Relaxed structures from a DFT study of these cases:
- p-toluidine adsorbed on bare Cu(111)
- the reaction toluidine → C7H8N* + H* (by C-H scission; toluidine = p-toluidine) on bare Cu(111)
- the reaction toluidine → C7H8N* + H* (by N-H scission; toluidine = p-toluidine) on bare Cu(111)

They can include metastable forms and reference structures, such as a clean host or a free molecule. Learned potentials proposed many of the starting structures, and made any amorphous part.

A molecule (C7H9N), relaxed in r2SCAN+rVV10:
17
C7H9N
C 2.702 -0.027 0.197
C 1.205 -0.013 0.088
C 0.463 1.111 0.449
C -0.918 1.143 0.324
C -1.612 0.036 -0.17
N -2.992 0.082 -0.353
C -0.879 -1.097 -0.532
C 0.502 -1.113 -0.401
H 3.17 0.396 -0.696
H 3.044 0.562 1.05
H 3.082 -1.042 0.314
H 0.976 1.983 0.841
H -1.468 2.033 0.613
H -3.475 0.741 0.236
H -3.448 -0.816 -0.358
H -1.397 -1.969 -0.918
H 1.046 -2.009 -0.684

A slab (C7Cu64H9N), relaxed in r2SCAN+rVV10 with the first 32 atoms held:
81
Lattice="10.07 0 0 -5.035 8.7209 0 0 0 27.5" pbc="T T F"
Cu 0 1.454 6
Cu 2.518 1.454 6
Cu 5.035 1.454 6
Cu 7.552 1.454 6
Cu -1.259 3.634 6
Cu 1.259 3.634 6
Cu 3.776 3.634 6
Cu 6.294 3.634 6
Cu -2.518 5.814 6
Cu 0 5.814 6
Cu 2.518 5.814 6
Cu 5.035 5.814 6
Cu -3.776 7.994 6
Cu -1.259 7.994 6
Cu 1.259 7.994 6
Cu 3.776 7.994 6
Cu 1.259 0.727 8.056
Cu 3.776 0.727 8.056
Cu 6.294 0.727 8.056
Cu 8.811 0.727 8.056
Cu 0 2.907 8.056
Cu 2.518 2.907 8.056
Cu 5.035 2.907 8.056
Cu 7.552 2.907 8.056
Cu -1.259 5.087 8.056
Cu 1.259 5.087 8.056
Cu 3.776 5.087 8.056
Cu 6.294 5.087 8.056
Cu -2.518 7.267 8.056
Cu 0 7.267 8.056
Cu 2.518 7.267 8.056
Cu 5.035 7.267 8.056
Cu 2.51 0.003 10.1
Cu 5.027 0.005 10.097
Cu 7.548 0.007 10.087
Cu 10.058 0.008 10.095
Cu 1.248 2.184 10.091
Cu 3.769 2.185 10.1
Cu 6.289 2.183 10.092
Cu 8.803 2.181 10.087
Cu -0.006 4.379 10.122
Cu 2.51 4.365 10.097
Cu 5.027 4.365 10.1
Cu 7.544 4.366 10.097
Cu -1.253 6.538 10.144
Cu 1.24 6.536 10.122
Cu 3.768 6.548 10.091
Cu 6.287 6.546 10.099
Cu -0.014 1.464 12.134
Cu 2.503 1.47 12.134
Cu 5.03 1.47 12.13
Cu 7.544 1.459 12.141
Cu -1.277 3.616 12.11
Cu 1.264 3.62 12.126
Cu 3.769 3.639 12.148
Cu 6.277 3.63 12.13
Cu -2.557 5.806 12.13
Cu 2.533 5.817 12.126
Cu 5.014 5.819 12.133
Cu -3.804 8.01 12.119
Cu -1.272 8.033 12.13
Cu 1.265 8.02 12.109
Cu 3.76 8.001 12.134
Cu 0.013 5.807 12.252
N -0.057 5.846 14.449
H -0.035 4.875 14.739
H 0.796 6.313 14.738
C -1.237 6.529 14.834
H -2.454 4.752 14.865
H -0.305 8.471 14.863
C -2.441 5.833 14.957
C -1.235 7.92 14.955
H 0.141 0.936 15.172
C -3.622 6.527 15.203
H 4.296 8.131 15.181
C -2.426 8.596 15.202
H 2.627 0.957 15.281
H 5.52 5.971 15.282
C -3.64 7.918 15.328
C -4.915 8.655 15.607
H 10.021 0.038 16.684

A slab (C7Cu64H9N), relaxed in r2SCAN+rVV10 with the first 32 atoms held:
81
Lattice="10.07 0 0 -5.035 8.7209 0 0 0 27.5" pbc="T T F"
Cu 0 1.454 6
Cu 2.518 1.454 6
Cu 5.035 1.454 6
Cu 7.552 1.454 6
Cu -1.259 3.634 6
Cu 1.259 3.634 6
Cu 3.776 3.634 6
Cu 6.294 3.634 6
Cu -2.518 5.814 6
Cu 0 5.814 6
Cu 2.518 5.814 6
Cu 5.035 5.814 6
Cu -3.776 7.994 6
Cu -1.259 7.994 6
Cu 1.259 7.994 6
Cu 3.776 7.994 6
Cu 1.259 0.727 8.056
Cu 3.776 0.727 8.056
Cu 6.294 0.727 8.056
Cu 8.811 0.727 8.056
Cu 0 2.907 8.056
Cu 2.518 2.907 8.056
Cu 5.035 2.907 8.056
Cu 7.552 2.907 8.056
Cu -1.259 5.087 8.056
Cu 1.259 5.087 8.056
Cu 3.776 5.087 8.056
Cu 6.294 5.087 8.056
Cu -2.518 7.267 8.056
Cu 0 7.267 8.056
Cu 2.518 7.267 8.056
Cu 5.035 7.267 8.056
Cu 2.507 0.003 10.09
Cu 5.027 0.005 10.099
Cu 7.548 0.003 10.092
Cu 10.061 0.001 10.087
Cu 1.252 2.199 10.122
Cu 3.768 2.185 10.097
Cu 6.285 2.185 10.1
Cu 8.803 2.186 10.097
Cu 0.005 4.358 10.145
Cu 2.498 4.356 10.122
Cu 5.027 4.368 10.091
Cu 7.545 4.367 10.101
Cu -1.268 6.544 10.102
Cu 1.25 6.545 10.098
Cu 3.771 6.547 10.087
Cu 6.282 6.547 10.097
Cu -0.019 1.435 12.11
Cu 2.523 1.439 12.127
Cu 7.535 1.449 12.13
Cu 5.027 1.458 12.148
Cu -1.299 3.625 12.133
Cu 3.791 3.636 12.127
Cu 6.271 3.639 12.134
Cu -2.546 5.83 12.127
Cu 2.524 5.839 12.11
Cu 5.017 5.821 12.133
Cu -0.013 5.853 12.133
Cu -3.791 8.006 12.133
Cu -1.274 8.011 12.134
Cu 1.254 8.011 12.13
Cu 3.767 7.999 12.142
Cu 1.272 3.626 12.253
N 1.203 3.667 14.452
H 1.225 2.697 14.743
H 2.054 4.135 14.741
C 0.021 4.349 14.829
H -1.194 2.57 14.858
C -1.183 3.652 14.945
C 0.021 5.741 14.946
H 0.951 6.294 14.858
H 5.551 5.951 15.139
H -3.639 7.476 15.141
C -2.366 4.346 15.182
C -1.173 6.417 15.183
H 6.775 3.789 15.257
C -2.387 5.737 15.303
H -1.156 7.499 15.258
C -3.664 6.474 15.574
H 6.229 6.575 16.649

A slab (C7Cu64H9N), relaxed in r2SCAN+rVV10 with the first 32 atoms held:
81
Lattice="10.07 0 0 -5.035 8.7209 0 0 0 27.5" pbc="T T F"
Cu 0 1.454 6
Cu 2.518 1.454 6
Cu 5.035 1.454 6
Cu 7.552 1.454 6
Cu -1.259 3.634 6
Cu 1.259 3.634 6
Cu 3.776 3.634 6
Cu 6.294 3.634 6
Cu -2.518 5.814 6
Cu 0 5.814 6
Cu 2.518 5.814 6
Cu 5.035 5.814 6
Cu -3.776 7.994 6
Cu -1.259 7.994 6
Cu 1.259 7.994 6
Cu 3.776 7.994 6
Cu 1.259 0.727 8.056
Cu 3.776 0.727 8.056
Cu 6.294 0.727 8.056
Cu 8.811 0.727 8.056
Cu 0 2.907 8.056
Cu 2.518 2.907 8.056
Cu 5.035 2.907 8.056
Cu 7.552 2.907 8.056
Cu -1.259 5.087 8.056
Cu 1.259 5.087 8.056
Cu 3.776 5.087 8.056
Cu 6.294 5.087 8.056
Cu -2.518 7.267 8.056
Cu 0 7.267 8.056
Cu 2.518 7.267 8.056
Cu 5.035 7.267 8.056
Cu 7.544 0.008 10.09
Cu 10.062 0.006 10.098
Cu 1.25 2.186 10.092
Cu 3.771 2.185 10.091
Cu 6.289 2.182 10.091
Cu 8.802 2.183 10.092
Cu -0.008 4.362 10.091
Cu 2.509 4.365 10.101
Cu 5.028 4.363 10.099
Cu 7.547 4.362 10.095
Cu 1.253 6.548 10.089
Cu 3.767 6.547 10.099
Cu 6.287 6.546 10.113
Cu -1.266 6.559 10.13
Cu -2.513 8.717 10.134
Cu -0.018 8.72 10.121
Cu -0.014 1.47 12.129
Cu 2.503 1.487 12.114
Cu 5.035 1.481 12.124
Cu 7.543 1.459 12.14
Cu -1.26 3.628 12.128
Cu 1.248 3.637 12.146
Cu 3.762 3.635 12.137
Cu 6.282 3.63 12.132
Cu -2.529 5.789 12.128
Cu 0.015 5.8 12.112
Cu 2.502 5.818 12.137
Cu 5.006 5.809 12.125
Cu -3.815 8.011 12.135
Cu 1.273 7.997 12.124
Cu 3.755 8.003 12.135
Cu -1.245 8.012 12.245
N -1.316 7.963 14.438
H 3.741 0.212 14.732
H -0.466 7.493 14.727
H 1.324 0.345 14.828
H -1.575 5.336 14.841
C -2.501 7.283 14.805
C -2.505 5.891 14.919
C -3.705 7.983 14.909
H 3.897 4.166 15.083
C 6.367 5.219 15.145
H 3.019 5.693 15.096
C 5.177 7.291 15.13
H 6.38 4.136 15.222
H 4.249 7.852 15.195
C 5.153 5.901 15.254
C 3.875 5.166 15.524
H 3.704 5.058 16.6

A slab (C7Cu64H9N), relaxed in r2SCAN+rVV10 with the first 32 atoms held:
81
Lattice="10.07 0 0 -5.035 8.7209 0 0 0 27.5" pbc="T T F"
Cu 0 1.454 6
Cu 2.518 1.454 6
Cu 5.035 1.454 6
Cu 7.552 1.454 6
Cu -1.259 3.634 6
Cu 1.259 3.634 6
Cu 3.776 3.634 6
Cu 6.294 3.634 6
Cu -2.518 5.814 6
Cu 0 5.814 6
Cu 2.518 5.814 6
Cu 5.035 5.814 6
Cu -3.776 7.994 6
Cu -1.259 7.994 6
Cu 1.259 7.994 6
Cu 3.776 7.994 6
Cu 1.259 0.727 8.056
Cu 3.776 0.727 8.056
Cu 6.294 0.727 8.056
Cu 8.811 0.727 8.056
Cu 0 2.907 8.056
Cu 2.518 2.907 8.056
Cu 5.035 2.907 8.056
Cu 7.552 2.907 8.056
Cu -1.259 5.087 8.056
Cu 1.259 5.087 8.056
Cu 3.776 5.087 8.056
Cu 6.294 5.087 8.056
Cu -2.518 7.267 8.056
Cu 0 7.267 8.056
Cu 2.518 7.267 8.056
Cu 5.035 7.267 8.056
Cu 2.51 0.005 10.094
Cu 5.026 0.003 10.086
Cu 7.548 0.007 10.094
Cu 10.067 0.004 10.092
Cu 1.253 2.191 10.11
Cu 3.77 2.189 10.104
Cu 6.289 2.185 10.097
Cu 8.805 2.184 10.094
Cu -2.523 4.369 10.087
Cu 0 4.362 10.11
Cu 2.508 4.367 10.147
Cu 5.026 4.365 10.104
Cu -1.267 6.547 10.088
Cu 1.259 6.543 10.11
Cu 3.765 6.543 10.11
Cu 6.287 6.547 10.094
Cu -0.017 1.45 12.128
Cu 2.514 1.446 12.127
Cu 5.037 1.447 12.123
Cu 7.547 1.459 12.141
Cu -1.281 3.635 12.121
Cu 6.303 3.64 12.124
Cu -2.528 5.821 12.134
Cu -0.027 5.833 12.112
Cu 5.042 5.826 12.127
Cu -3.782 8 12.139
Cu -1.268 8.004 12.133
Cu 1.248 8.018 12.122
Cu 3.773 8.016 12.128
Cu 1.233 3.623 12.186
Cu 3.791 3.628 12.153
Cu 2.515 5.845 12.187
H -0.802 5.293 14.71
H 0.035 6.753 14.705
H 5.827 3.471 14.822
C 1.25 3.696 14.849
C 2.45 5.791 14.849
H 4.943 1.943 14.859
C 2.465 3.015 14.922
H 0.318 3.142 14.873
C 1.222 5.103 14.885
C 3.651 5.088 14.922
H 2.455 6.875 14.875
H 2.453 1.929 14.958
C 3.689 3.69 14.993
H 4.582 5.647 14.959
N 0.035 5.784 14.995
C 4.968 2.958 15.265
H 5.145 2.883 16.343

A slab (C7Cu64H9N), relaxed in r2SCAN+rVV10 with the first 32 atoms held:
81
Lattice="10.07 0 0 -5.035 8.7209 0 0 0 27.5" pbc="T T F"
Cu 0 1.454 6
Cu 2.518 1.454 6
Cu 5.035 1.454 6
Cu 7.552 1.454 6
Cu -1.259 3.634 6
Cu 1.259 3.634 6
Cu 3.776 3.634 6
Cu 6.294 3.634 6
Cu -2.518 5.814 6
Cu 0 5.814 6
Cu 2.518 5.814 6
Cu 5.035 5.814 6
Cu -3.776 7.994 6
Cu -1.259 7.994 6
Cu 1.259 7.994 6
Cu 3.776 7.994 6
Cu 1.259 0.727 8.056
Cu 3.776 0.727 8.056
Cu 6.294 0.727 8.056
Cu 8.811 0.727 8.056
Cu 0 2.907 8.056
Cu 2.518 2.907 8.056
Cu 5.035 2.907 8.056
Cu 7.552 2.907 8.056
Cu -1.259 5.087 8.056
Cu 1.259 5.087 8.056
Cu 3.776 5.087 8.056
Cu 6.294 5.087 8.056
Cu -2.518 7.267 8.056
Cu 0 7.267 8.056
Cu 2.518 7.267 8.056
Cu 5.035 7.267 8.056
Cu 2.511 -0.001 10.12
Cu 5.021 0.002 10.107
Cu 7.545 0.008 10.088
Cu 10.064 0.003 10.104
Cu 1.251 2.183 10.094
Cu 3.768 2.183 10.099
Cu 6.287 2.183 10.09
Cu 8.8 2.182 10.088
Cu -0.009 4.364 10.093
Cu 2.509 4.364 10.098
Cu 5.027 4.364 10.099
Cu 7.543 4.37 10.108
Cu -3.778 6.545 10.122
Cu -1.274 6.548 10.13
Cu 1.251 6.545 10.092
Cu 3.769 6.545 10.094
Cu -0.017 1.471 12.125
Cu 2.503 1.477 12.13
Cu 5.031 1.468 12.13
Cu 7.541 1.459 12.134
Cu -1.264 3.625 12.121
Cu 1.25 3.637 12.138
Cu 3.763 3.64 12.144
Cu 6.277 3.625 12.127
Cu 0.012 5.807 12.115
Cu 2.511 5.818 12.137
Cu 5.009 5.811 12.129
Cu 1.261 8.003 12.12
Cu 3.751 7.998 12.123
Cu -2.534 5.797 12.184
Cu -3.804 8.01 12.152
Cu -1.257 8.016 12.178
H 0.002 4.941 14.725
H 0.788 6.429 14.728
H 4.173 8.021 14.821
H -0.034 0.859 14.879
H -2.412 4.736 14.887
C -2.445 5.82 14.872
C -3.669 6.48 14.943
C -1.241 6.55 14.911
C -1.318 7.955 14.887
H -0.405 8.54 14.91
H 2.454 0.958 14.997
N -0.031 5.909 15.014
H 5.489 5.889 14.968
C -3.755 7.876 15.019
C -2.555 8.593 14.959
C 5.007 8.562 15.279
H 4.811 8.624 16.354

A slab (C7Cu64H9N), relaxed in r2SCAN+rVV10 with the first 32 atoms held:
81
Lattice="10.07 0 0 -5.035 8.7209 0 0 0 27.5" pbc="T T F"
Cu 0 1.454 6
Cu 2.518 1.454 6
Cu 5.035 1.454 6
Cu 7.552 1.454 6
Cu -1.259 3.634 6
Cu 1.259 3.634 6
Cu 3.776 3.634 6
Cu 6.294 3.634 6
Cu -2.518 5.814 6
Cu 0 5.814 6
Cu 2.518 5.814 6
Cu 5.035 5.814 6
Cu -3.776 7.994 6
Cu -1.259 7.994 6
Cu 1.259 7.994 6
Cu 3.776 7.994 6
Cu 1.259 0.727 8.056
Cu 3.776 0.727 8.056
Cu 6.294 0.727 8.056
Cu 8.811 0.727 8.056
Cu 0 2.907 8.056
Cu 2.518 2.907 8.056
Cu 5.035 2.907 8.056
Cu 7.552 2.907 8.056
Cu -1.259 5.087 8.056
Cu 1.259 5.087 8.056
Cu 3.776 5.087 8.056
Cu 6.294 5.087 8.056
Cu -2.518 7.267 8.056
Cu 0 7.267 8.056
Cu 2.518 7.267 8.056
Cu 5.035 7.267 8.056
Cu 2.51 0.013 10.099
Cu 5.028 0.022 10.104
Cu -1.266 2.2 10.103
Cu 1.252 2.192 10.1
Cu 3.767 2.185 10.104
Cu 6.288 2.182 10.075
Cu 7.549 4.344 10.136
Cu 2.525 4.35 10.123
Cu 5.017 4.36 10.094
Cu -3.774 6.538 10.078
Cu -1.245 6.531 10.111
Cu 1.238 6.533 10.102
Cu 3.775 6.544 10.076
Cu 2.516 8.717 10.077
Cu 5.032 8.718 10.08
Cu 0.004 4.362 10.202
Cu -0.035 1.411 12.08
Cu 7.532 1.42 12.089
Cu 6.248 3.633 12.149
Cu -2.543 5.831 12.096
Cu 5.026 5.841 12.11
Cu 2.539 5.865 12.078
Cu -3.787 7.996 12.125
Cu -1.279 8.033 12.11
Cu 1.258 8.031 12.102
Cu 3.773 7.995 12.131
Cu 2.493 1.443 12.164
Cu 5.033 1.45 12.172
Cu -1.321 3.592 12.237
Cu 1.3 3.615 12.189
Cu 0.001 5.891 12.243
Cu 3.774 3.636 12.25
H 5.093 2.876 13.139
C 2.162 3.11 14.105
C 0.911 3.821 14.31
H -0.34 2.055 14.443
H 2.156 2.07 14.432
C -0.34 3.141 14.381
C 0.866 5.244 14.397
H 3.044 3.636 14.467
H 1.802 5.792 14.464
C -1.548 3.83 14.567
C -0.34 5.936 14.585
C -1.562 5.237 14.71
H 7.611 3.271 14.751
H 6.491 5.426 14.788
H -2.749 6.879 14.791
H -0.319 7.003 14.777
N -2.718 5.897 15.04

A slab (C7Cu64H9N), relaxed in r2SCAN+rVV10 with the first 32 atoms held:
81
Lattice="10.07 0 0 -5.035 8.7209 0 0 0 27.5" pbc="T T F"
Cu 0 1.454 6
Cu 2.518 1.454 6
Cu 5.035 1.454 6
Cu 7.552 1.454 6
Cu -1.259 3.634 6
Cu 1.259 3.634 6
Cu 3.776 3.634 6
Cu 6.294 3.634 6
Cu -2.518 5.814 6
Cu 0 5.814 6
Cu 2.518 5.814 6
Cu 5.035 5.814 6
Cu -3.776 7.994 6
Cu -1.259 7.994 6
Cu 1.259 7.994 6
Cu 3.776 7.994 6
Cu 1.259 0.727 8.056
Cu 3.776 0.727 8.056
Cu 6.294 0.727 8.056
Cu 8.811 0.727 8.056
Cu 0 2.907 8.056
Cu 2.518 2.907 8.056
Cu 5.035 2.907 8.056
Cu 7.552 2.907 8.056
Cu -1.259 5.087 8.056
Cu 1.259 5.087 8.056
Cu 3.776 5.087 8.056
Cu 6.294 5.087 8.056
Cu -2.518 7.267 8.056
Cu 0 7.267 8.056
Cu 2.518 7.267 8.056
Cu 5.035 7.267 8.056
Cu 2.503 0.006 10.101
Cu 5.021 0.009 10.081
Cu 7.543 0.015 10.112
Cu 10.054 0.01 10.126
Cu 1.253 2.18 10.094
Cu 3.779 2.189 10.087
Cu 8.791 2.178 10.149
Cu -0.019 4.356 10.102
Cu 2.522 4.365 10.078
Cu 5.048 4.357 10.094
Cu 7.541 4.362 10.061
Cu -1.279 6.535 10.107
Cu 1.252 6.54 10.08
Cu 6.292 6.539 10.114
Cu 3.768 6.568 10.109
Cu 6.318 2.177 10.165
Cu 0.059 1.523 12.135
Cu 2.551 1.466 12.115
Cu 5.009 1.453 12.133
Cu 3.781 3.645 12.118
Cu -1.29 3.676 12.14
Cu 1.275 3.67 12.1
Cu -0.003 5.822 12.132
Cu 2.496 5.802 12.119
Cu 5.004 5.814 12.112
Cu -3.764 7.984 12.136
Cu -1.279 7.99 12.132
Cu 1.175 7.964 12.08
Cu 6.281 3.645 12.19
Cu -2.534 5.811 12.185
Cu 3.725 7.961 12.167
Cu 7.498 1.42 12.312
H 7.544 4.363 13.139
N 8.301 0.363 13.819
H -0.805 2.795 14.336
C 9.563 0.665 14.369
C -0.071 2.001 14.448
H 2.729 8.455 14.408
C 1.242 2.309 14.85
H 5.109 7.347 14.773
C -4.635 8.383 14.786
H 1.54 3.352 14.906
H 4.266 1.037 14.999
C 2.149 1.313 15.195
C -3.347 8.706 15.182
H 3.791 2.682 15.418
H -2.667 7.907 15.46
C 3.559 1.63 15.588
H 3.738 1.401 16.642
